Relaxed crystal structures

Hf2ZrO3 (P-62m), relaxed in r2SCAN:
{"group": "P-62m", "cell": {"a": 5.239, "c": 6.365}, "sites": [["Hf", "2e", 0, 0, 0.245], ["Hf", "2c", "1/3", "2/3", 0], ["Zr", "2d", "1/3", "2/3", 0.5], ["O", "6i", 0.4038, 0, 0.2455]]}

Hf2TiO3 (P-62m), relaxed in HSE06:
{"group": "P-62m", "cell": {"a": 5.136, "c": 3.095}, "sites": [["Ti", "1a", 0, 0, 0], ["Hf", "2d", "1/3", "2/3", 0.5], ["O", "3f", 0.3947, 0, 0]]}

HfZr2O3 (P-62m), relaxed in r2SCAN:
{"group": "P-62m", "cell": {"a": 5.255, "c": 6.374}, "sites": [["Zr", "2e", 0, 0, 0.2457], ["Hf", "2c", "1/3", "2/3", 0], ["Zr", "2d", "1/3", "2/3", 0.5], ["O", "6i", 0.4095, 0, 0.2452]]}

Hf2TiO3 (P-62m), relaxed in r2SCAN:
{"group": "P-62m", "cell": {"a": 5.144, "c": 6.128}, "sites": [["Hf", "2e", 0, 0, 0.2487], ["Hf", "2c", "1/3", "2/3", 0], ["Ti", "2d", "1/3", "2/3", 0.5], ["O", "6i", 0.4071, 0, 0.2592]]}

HfZr2O3 (P-31m), relaxed in r2SCAN:
{"group": "P-31m", "cell": {"a": 5.149, "c": 6.591}, "sites": [["Zr", "2e", 0, 0, 0.2458], ["Hf", "2c", "1/3", "2/3", 0], ["Zr", "2d", "1/3", "2/3", 0.5], ["O", "6k", 0.4264, 0, 0.2458]]}

LuHfTaO3 (P-6), relaxed in r2SCAN:
{"group": "P-6", "cell": {"a": 5.135, "c": 3.253}, "sites": [["Lu", "1a", 0, 0, 0], ["Hf", "1d", "1/3", "2/3", 0.5], ["Ta", "1f", "2/3", "1/3", 0.5], ["O", "3j", 0.4276, 0.0062, 0]]}
